Relaxed surfaces of CsIn5Te8 (P2)

Miller indices refer to the conventional cell with roughly a = 6.2 Å, b = 6.2 Å, c = 14.8 Å, beta = 102.1°. A slab's termination, or an adsorbate's site, needn't be the most stable one. Unless it was free, the lattice is the bulk crystal's, which may come from another functional.

A (001) slab (2 Cs, 10 In and 16 Te atoms), relaxed in r2SCAN+rVV10:
28
Lattice="8.7701 0 0 0.0035 8.7701 0 0 0 30.8771" pbc="T T F"
Cs 4.384 2.21 8.536
Te 2.204 4.484 10.536
Te 6.569 4.478 10.532
Te 2.208 8.678 10.508
Te 6.572 8.691 10.509
In 0.003 0.029 12.15
In 4.387 4.427 12.218
In 8.77 4.367 12.175
In 4.388 8.737 12.194
Te 0.232 2.187 13.997
Te 4.165 2.187 13.991
Te 8.544 6.593 13.969
Te 4.606 6.592 14.058
In 6.577 2.169 15.431
In 2.161 6.587 15.446
Te 6.583 4.614 16.819
Te 2.176 0.242 16.88
Te 2.178 4.175 16.886
Te 6.586 8.553 16.908
In 0.019 0.013 18.727
In 4.356 0.009 18.702
In 4.418 4.396 18.659
In 8.728 4.396 18.683
Te 4.474 2.213 20.342
Te 4.47 6.578 20.345
Te 8.668 2.215 20.369
Te 8.683 6.579 20.368
Cs 2.201 4.394 22.341

A (001) slab (1 Cs, 5 In and 8 Te atoms), relaxed in r2SCAN+rVV10 with the first 5 atoms held:
14
Lattice="6.2002 0 0 0 6.2026 0 0 0 28.5488" pbc="T T F"
In 6.173 0.035 12.187
In 3.124 3.078 12.187
Te 4.809 1.717 14.038
Te 1.388 4.497 13.974
In 3.093 6.181 15.439
Cs 1.545 4.653 8.502
Te 1.558 1.548 10.462
Te 4.644 4.663 10.466
Te 1.383 1.706 16.786
Te 4.816 4.475 16.79
In 3.098 3.091 18.669
In 6.198 6.197 18.671
Te 4.639 1.534 20.296
Te 1.548 4.643 20.292
